Relaxed crystal structures

Bi2SiSe4 (R3m), relaxed in r2SCAN+rVV10:
{"group": "R3m", "cell": {"a": 4.025, "c": 39.689}, "sites": [["Bi", "3a", 0, 0, 0], ["Bi", "3a", 0, 0, 0.4336], ["Si", "3a", 0, 0, 0.5752], ["Se", "3a", 0, 0, 0.1408], ["Se", "3a", 0, 0, 0.2914], ["Se", "3a", 0, 0, 0.716], ["Se", "3a", 0, 0, 0.8792]]}

Bi2SnSe4 (R3m), relaxed in r2SCAN+rVV10:
{"group": "R3m", "cell": {"a": 4.139, "c": 40.704}, "sites": [["Bi", "3a", 0, 0, 0], ["Bi", "3a", 0, 0, 0.4282], ["Sn", "3a", 0, 0, 0.5678], ["Se", "3a", 0, 0, 0.1327], ["Se", "3a", 0, 0, 0.294], ["Se", "3a", 0, 0, 0.7128], ["Se", "3a", 0, 0, 0.8664]]}

Bi2GeS4 (R3m), relaxed in r2SCAN+rVV10:
{"group": "R3m", "cell": {"a": 3.933, "c": 38.607}, "sites": [["Bi", "3a", 0, 0, 0], ["Bi", "3a", 0, 0, 0.4317], ["Ge", "3a", 0, 0, 0.5696], ["S", "3a", 0, 0, 0.1363], ["S", "3a", 0, 0, 0.294], ["S", "3a", 0, 0, 0.7147], ["S", "3a", 0, 0, 0.8741]]}

GeSb2S4 (R3m), relaxed in r2SCAN+rVV10:
{"group": "R3m", "cell": {"a": 3.836, "c": 38.407}, "sites": [["Sb", "3a", 0, 0, 0], ["Sb", "3a", 0, 0, 0.4288], ["Ge", "3a", 0, 0, 0.5692], ["S", "3a", 0, 0, 0.1329], ["S", "3a", 0, 0, 0.2945], ["S", "3a", 0, 0, 0.7134], ["S", "3a", 0, 0, 0.8722]]}
